Relaxed structures from a DFT study of interstitial H in amorphous In-Zn oxide (In:Zn = 1:2)

They can include metastable forms and reference structures, such as a clean host or a free molecule. Learned potentials proposed many of the starting structures, and made any amorphous part.

A periodic cell (HIn24O84Zn48, charge -1), relaxed in r2SCAN:
157
Lattice="12.5277 0 0 0 12.5277 0 0 0 12.5277" pbc="T T T"
Zn 10.285 2.453 0.128
In 5.301 0.928 0.187
O 10.755 11.784 0.234
O 1.917 6.621 0.311
O 5.56 3.164 0.508
O 9.226 6.563 0.546
Zn 4.644 7.67 0.482
O 6.607 8.406 0.557
O 7.379 1.068 0.749
O 1.276 12.341 0.67
O 11.501 9.071 0.883
O 9.022 3.78 0.976
O 7.986 10.827 1.132
In 2.865 2.734 1.196
Zn 12.108 0.236 1.401
Zn 5.126 5.043 1.43
In 0.954 9.515 1.678
O 11.079 1.81 1.8
In 7.211 3.084 1.812
O 2.989 10.351 1.782
Zn 10.399 10.501 1.815
O 12.511 5.21 1.907
O 3.991 1.045 1.972
Zn 12.33 3.309 2.085
Zn 8.793 5.575 2.174
Zn 7.607 9.099 2.187
Zn 2.474 12.257 2.204
O 3.5 4.442 2.29
O 4.239 7.216 2.321
O 1.316 2.161 2.44
O 6.832 5.27 2.365
In 2.141 6.176 2.355
In 7.899 0.04 2.501
O 12.245 11.018 2.582
O 9.366 9.404 3.048
O 1.766 8.196 3.063
Zn 3.676 8.952 3.068
O 6.084 12.226 3.249
O 8.329 2.136 3.357
O 9.719 12.243 3.378
Zn 5.776 6.647 3.498
O 5.817 3.014 3.729
O 6.729 8.281 3.664
O 9.779 5.875 3.755
In 4.748 1.213 3.922
Zn 10.148 7.881 3.858
In 10.34 1.755 3.964
In 11.956 5.474 4.031
O 11.856 3.274 4.129
Zn 4.182 4.152 4.126
O 1.897 12.457 4.109
O 1.589 5.408 4.249
In 1.128 1.957 4.523
O 11.89 7.539 4.466
Zn 9.294 10.739 4.532
O 4.289 9.835 4.598
Zn 5.833 10.926 4.621
In 12.458 11.34 4.583
O 3.275 2.563 4.901
Zn 1.039 8.29 4.912
O 4.577 5.886 5.036
In 7.518 3.166 5.057
O 11.777 0.683 5.227
Zn 7.427 8.709 5.359
O 7.589 10.73 5.527
In 2.96 11.194 5.506
O 4.674 12.433 5.547
O 9.191 7.98 5.647
O 1.187 10.09 5.571
O 7.347 5.184 5.692
O 9.556 2.865 5.818
Zn 2.613 5.768 5.814
O 10.751 10.58 5.792
In 9.256 5.912 5.998
O 11.258 5.341 6.14
Zn 11.484 3.422 6.434
O 0.82 2.708 6.5
O 6.894 1.93 6.588
O 1.594 7.275 6.552
In 5.753 6.326 6.727
Zn 10.281 9.001 6.858
Zn 11.037 12.204 6.89
In 2.896 2.634 6.995
O 6.456 8.334 7.015
Zn 5.489 0.65 7.088
Zn 12.412 6.576 7.128
O 2.263 0.518 7.291
O 3.392 10.112 7.32
O 2.975 4.716 7.426
In 7.983 11.354 7.524
Zn 9.151 2.111 7.623
Zn 5.221 9.715 7.702
O 9.43 0.201 7.767
Zn 2.575 8.292 7.848
Zn 6.275 3.175 7.996
O 4.611 2.102 8.084
O 8.872 6.462 8.124
O 11.51 8.153 8.09
O 6.027 11.599 8.132
O 0.024 11.709 8.075
O 8.914 9.649 8.222
In 0.482 1.359 8.285
O 11.172 2.465 8.254
O 6.07 5.067 8.333
O 4.293 7.359 8.289
Zn 7.788 8.046 8.522
In 2.143 11.285 8.512
O 12.231 5.336 8.726
Zn 12.198 9.848 8.829
Zn 1.529 4.814 8.897
O 7.986 2.938 9.001
Zn 4.121 5.473 8.976
Zn 8.041 4.976 9.192
O 1.53 9.278 9.248
O 1.807 2.825 9.291
H 4.88 10.013 9.504
In 10.768 6.772 9.56
Zn 11.207 3.777 9.662
Zn 4.829 8.32 9.929
In 3.806 2.067 10.018
O 2.392 6.185 10.016
Zn 5.169 11.833 9.986
O 3.175 12.297 10.003
Zn 9.35 9.919 10.141
O 9.835 5.002 10.17
O 6.77 8.365 10.226
O 11.137 10.701 10.24
O 4.26 4.063 10.339
Zn 7.765 1.606 10.394
O 0.305 0.883 10.492
O 5.887 1.124 10.591
Zn 11.055 0.127 10.698
O 9.537 8.085 10.822
O 8.037 11.211 10.781
Zn 0.799 2.701 11.124
O 7.421 5.238 11.102
In 1.633 7.883 11.073
O 9.512 1.278 11.218
O 12.144 6.9 11.281
Zn 5.793 4.353 11.423
Zn 1.936 0.136 11.492
O 3.782 8.581 11.531
O 11.641 3.575 11.643
Zn 3.046 5.273 11.665
In 7.712 7.207 11.7
Zn 9.248 4.816 11.941
Zn 11.96 10.333 11.931
O 3.331 1.557 11.982
In 6.729 10.173 11.981
O 5.013 11.354 12.029
O 1.313 9.747 12.082
O 1.769 3.882 12.304
O 4.834 5.901 12.268
Zn 8.838 12.225 12.301
Zn 3.328 10.297 12.383
Zn 0.249 5.339 12.457
Zn 10.74 7.623 12.472

A periodic cell (HIn24O84Zn48, charge -1), relaxed in HSE06:
157
Lattice="12.5277 0 0 0 12.5277 0 0 0 12.5277" pbc="T T T"
Zn 10.292 2.465 0.128
In 5.301 0.949 0.181
O 10.753 11.775 0.246
O 1.911 6.61 0.319
O 5.597 3.163 0.5
O 9.214 6.58 0.537
Zn 4.666 7.648 0.485
O 6.625 8.413 0.537
O 1.281 12.352 0.668
O 7.37 1.059 0.764
O 11.507 9.067 0.888
O 9.013 3.782 0.952
In 2.85 2.725 1.208
O 7.968 10.836 1.172
Zn 12.107 0.229 1.401
Zn 5.125 5.004 1.431
In 0.954 9.519 1.675
O 11.086 1.812 1.799
In 7.226 3.083 1.809
O 2.978 10.352 1.785
Zn 10.415 10.494 1.825
O 12.509 5.204 1.921
O 3.996 1.058 1.972
Zn 12.34 3.302 2.109
Zn 8.789 5.577 2.163
Zn 7.624 9.088 2.193
Zn 2.474 12.264 2.204
O 3.494 4.429 2.293
O 4.235 7.213 2.324
O 6.83 5.253 2.366
In 2.145 6.172 2.353
In 7.891 0.055 2.513
O 1.324 2.154 2.464
O 12.255 11.012 2.59
O 1.753 8.192 3.043
Zn 3.663 8.95 3.06
O 9.384 9.4 3.054
O 8.338 2.155 3.349
O 6.089 12.262 3.269
O 9.699 12.261 3.388
Zn 5.773 6.642 3.488
O 5.821 3.004 3.735
O 9.787 5.877 3.741
O 6.747 8.26 3.656
In 4.74 1.224 3.924
Zn 10.157 7.873 3.869
In 10.342 1.753 3.962
In 11.959 5.47 4.034
O 11.857 3.268 4.138
Zn 4.188 4.143 4.127
O 1.904 12.453 4.12
O 1.59 5.434 4.244
In 1.131 1.942 4.535
O 11.889 7.516 4.504
Zn 9.308 10.742 4.53
O 4.306 9.832 4.581
Zn 5.832 10.951 4.617
In 12.468 11.342 4.582
O 3.274 2.563 4.914
Zn 1.043 8.274 4.903
O 4.588 5.874 5.046
In 7.521 3.15 5.056
O 11.784 0.673 5.208
Zn 7.427 8.704 5.353
O 1.199 10.085 5.529
O 7.591 10.721 5.514
In 2.971 11.162 5.478
O 4.646 12.439 5.536
O 9.19 7.974 5.649
O 7.37 5.161 5.693
O 9.553 2.825 5.806
Zn 2.615 5.781 5.818
O 10.765 10.578 5.787
In 9.259 5.915 5.989
O 11.243 5.325 6.133
Zn 11.482 3.406 6.418
O 0.823 2.695 6.496
O 6.866 1.931 6.571
O 1.591 7.276 6.56
In 5.773 6.31 6.714
Zn 10.269 9.004 6.861
Zn 11.044 12.197 6.889
In 2.889 2.636 6.997
O 6.442 8.312 6.994
Zn 5.464 0.648 7.083
Zn 12.387 6.59 7.109
O 2.257 0.551 7.341
O 3.381 10.129 7.311
O 2.958 4.708 7.425
In 7.971 11.35 7.498
Zn 9.159 2.096 7.617
O 9.416 0.184 7.74
Zn 5.207 9.699 7.705
Zn 2.571 8.295 7.859
Zn 6.27 3.164 7.992
O 4.595 2.103 8.091
O 8.867 6.458 8.104
O 11.498 8.163 8.099
O 6.032 11.597 8.117
O 0.034 11.72 8.08
O 8.894 9.66 8.213
In 0.49 1.372 8.303
O 11.181 2.458 8.255
O 6.06 5.06 8.308
O 4.291 7.369 8.296
Zn 7.783 8.041 8.5
In 2.152 11.299 8.508
O 12.225 5.355 8.718
Zn 12.213 9.852 8.842
Zn 1.522 4.83 8.895
O 7.988 2.935 8.987
Zn 4.117 5.473 8.958
Zn 8.042 4.981 9.18
O 1.796 2.839 9.312
O 1.54 9.294 9.258
H 4.879 10.01 9.5
Zn 11.199 3.795 9.646
In 10.779 6.776 9.562
Zn 4.838 8.305 9.95
In 3.798 2.082 10.019
O 2.387 6.191 10.027
Zn 5.167 11.846 9.986
O 3.174 12.293 10.009
Zn 9.342 9.922 10.128
O 9.833 5.021 10.162
O 6.777 8.347 10.201
O 11.134 10.701 10.246
O 4.266 4.066 10.33
Zn 7.771 1.614 10.389
O 0.299 0.892 10.497
O 5.89 1.131 10.597
Zn 11.055 0.125 10.697
O 9.55 8.088 10.811
O 8.035 11.187 10.825
Zn 0.791 2.717 11.127
O 7.414 5.273 11.083
In 1.639 7.875 11.09
O 9.51 1.27 11.226
O 12.148 6.905 11.282
Zn 5.794 4.37 11.418
Zn 1.931 0.164 11.488
O 3.786 8.572 11.55
O 11.637 3.585 11.632
Zn 3.04 5.262 11.662
In 7.73 7.234 11.672
Zn 9.225 4.842 11.93
Zn 11.956 10.325 11.935
O 3.341 1.575 11.981
In 6.723 10.208 12.039
O 5.014 11.368 12.043
O 1.309 9.73 12.092
O 1.771 3.872 12.326
O 4.82 5.88 12.286
Zn 8.843 12.225 12.315
Zn 3.334 10.285 12.392
Zn 0.252 5.339 12.471
Zn 10.742 7.626 12.467
